Relaxed structures: Im-3m Li(100) on R-3m Pt2Te3(0001)

8 cells of Li(100) on 7 of Pt2Te3(0001), with [010] along [10-10]; the film is strained by +1.1% and +0.1% in the plane and −0.8% along its normal. The learned potential PET-MAD placed the film on the substrate, for up to three pairs of terminations. DFT then relaxed up to 6 Å on each side of the interface, with the rest of the substrate held and the rest of the film rigid, and the same atoms of each slab alone.

The interface (Li56Pt28Te42), relaxed in r2SCAN+rVV10:
126
Lattice="0 6.9519 0 -14.0479 -3.4759 0 0 0 40.32" pbc="T T F"
Te -10.044 -1.163 7.058
Te -6.031 -1.163 7.058
Te -12.051 2.313 7.058
Te -8.038 2.313 7.058
Te -4.024 2.313 7.058
Te -0.01 2.313 7.058
Te -2.017 5.789 7.058
Pt -12.051 -2.322 8.453
Pt -10.044 1.153 8.453
Pt -6.03 1.153 8.453
Pt -2.017 1.153 8.453
Pt -8.037 4.629 8.453
Pt -4.024 4.629 8.453
Pt -0.01 4.629 8.453
Te -12.052 -0.004 9.828
Te -8.038 -0.004 9.828
Te -4.025 -0.004 9.828
Te -10.045 3.472 9.828
Te -6.032 3.472 9.828
Te -2.018 3.472 9.828
Te -0.011 6.948 9.828
Te -10.034 -1.159 12.526
Te -6.021 -1.159 12.526
Te -12.041 2.317 12.526
Te -8.027 2.317 12.526
Te -4.014 2.317 12.526
Te 0 2.317 12.526
Te -2.007 5.793 12.526
Pt -12.041 -2.317 13.731
Pt -10.034 1.159 13.731
Pt -6.021 1.159 13.731
Pt -2.007 1.159 13.731
Pt -8.027 4.635 13.731
Pt -4.014 4.635 13.731
Pt 0 4.635 13.731
Pt -12.041 0 15.198
Pt -8.027 0 15.198
Pt -4.014 0 15.198
Pt 0 0 15.198
Pt -10.034 3.476 15.198
Pt -6.021 3.476 15.198
Pt -2.007 3.476 15.198
Te -10.034 -1.159 16.403
Te -6.021 -1.159 16.403
Te -12.041 2.317 16.403
Te -8.027 2.317 16.403
Te -4.014 2.317 16.403
Te 0 2.317 16.403
Te -2.007 5.793 16.403
Te -12.019 -2.301 18.984
Te -10.067 1.175 18.986
Te -6.048 1.152 18.965
Te -1.984 1.153 18.964
Te -8.002 4.642 18.985
Te -4.019 4.648 18.985
Te -0.033 4.638 18.99
Pt -8.013 0.007 20.349
Pt -4.018 0.009 20.334
Pt -0.023 0.007 20.347
Pt -12.041 -0.001 20.364
Pt -10.043 3.477 20.357
Pt -6.032 3.472 20.352
Pt -2.006 3.47 20.353
Te -4.022 2.331 21.749
Te -9.928 -1.172 21.857
Te -14.037 -1.137 21.869
Te -12.168 2.306 21.866
Te -8.054 2.336 21.861
Te -5.971 -1.214 21.96
Te -2.076 5.73 21.959
Li -11.771 0.064 23.138
Li -7.906 0.078 23.133
Li -4.018 0.133 23.108
Li -0.146 0.079 23.124
Li -10.295 3.529 23.118
Li -4.028 4.305 23.514
Li -7.547 4.24 23.627
Li -0.46 4.264 23.626
Li -2.23 2.048 24.44
Li -5.793 2.034 24.453
Li -9.688 -1.24 24.813
Li -12.382 2.268 24.81
Li -12.984 -1.555 24.887
Li -5.834 -1.06 24.88
Li -9.107 1.926 24.901
Li -2.2 5.889 24.877
Li -4.008 0.502 26.518
Li -7.495 3.906 26.533
Li -4.017 3.901 26.454
Li -0.524 3.91 26.531
Li -7.564 0.324 26.613
Li -0.466 0.326 26.61
Li -11.174 0.378 26.61
Li -10.905 3.863 26.623
Li -12.792 -1.337 28.317
Li -9.28 -1.337 28.317
Li -5.768 -1.337 28.317
Li -12.792 2.139 28.317
Li -9.28 2.139 28.317
Li -5.768 2.139 28.317
Li -2.256 2.139 28.317
Li -2.256 5.615 28.317
Li -11.036 0.405 29.988
Li -7.524 0.405 29.988
Li -4.012 0.405 29.988
Li -0.5 0.405 29.988
Li -11.036 3.881 29.988
Li -7.524 3.881 29.988
Li -4.012 3.881 29.988
Li -0.5 3.881 29.988
Li -12.79 -1.325 31.644
Li -9.278 -1.325 31.644
Li -5.766 -1.326 31.644
Li -12.79 2.151 31.644
Li -9.278 2.151 31.644
Li -5.766 2.15 31.644
Li -2.254 2.151 31.644
Li -2.254 5.626 31.644
Li -11.035 0.415 33.477
Li -7.523 0.415 33.477
Li -4.011 0.415 33.477
Li -0.499 0.415 33.477
Li -11.035 3.891 33.477
Li -7.523 3.891 33.477
Li -4.011 3.891 33.477
Li -0.499 3.891 33.477

The strained slab of Im-3m Li(100) alone (Li56), relaxed in r2SCAN+rVV10:
56
Lattice="0 6.9519 0 -14.0479 -3.4759 0 0 0 24" pbc="T T F"
Li -11.03 0.4 6.838
Li -7.518 0.4 6.838
Li -4.006 0.4 6.838
Li -0.494 0.4 6.838
Li -11.03 3.876 6.838
Li -7.518 3.876 6.838
Li -4.006 3.876 6.838
Li -0.494 3.876 6.838
Li -12.786 -1.341 8.672
Li -9.274 -1.341 8.672
Li -5.762 -1.341 8.672
Li -12.786 2.135 8.672
Li -9.274 2.135 8.672
Li -5.762 2.135 8.672
Li -2.25 2.135 8.672
Li -2.25 5.611 8.672
Li -11.03 0.39 10.329
Li -7.519 0.39 10.329
Li -4.006 0.39 10.329
Li -0.495 0.391 10.329
Li -11.03 3.866 10.329
Li -7.519 3.866 10.329
Li -4.006 3.866 10.329
Li -0.495 3.866 10.329
Li -12.787 -1.352 12.001
Li -9.275 -1.352 12.001
Li -5.763 -1.352 12.001
Li -12.787 2.124 12.001
Li -9.275 2.124 12.001
Li -5.763 2.124 12.001
Li -2.251 2.124 12.001
Li -2.251 5.6 12.001
Li -11.031 0.39 13.672
Li -7.519 0.39 13.672
Li -4.007 0.39 13.672
Li -0.495 0.39 13.672
Li -11.031 3.866 13.672
Li -7.519 3.866 13.672
Li -4.007 3.866 13.672
Li -0.495 3.866 13.672
Li -12.785 -1.34 15.328
Li -9.273 -1.34 15.328
Li -5.761 -1.34 15.328
Li -12.785 2.136 15.328
Li -9.273 2.136 15.328
Li -5.761 2.136 15.328
Li -2.249 2.136 15.328
Li -2.249 5.612 15.328
Li -11.029 0.4 17.162
Li -7.517 0.4 17.162
Li -4.005 0.4 17.162
Li -0.494 0.4 17.162
Li -11.029 3.876 17.162
Li -7.517 3.876 17.162
Li -4.005 3.876 17.162
Li -0.494 3.876 17.162
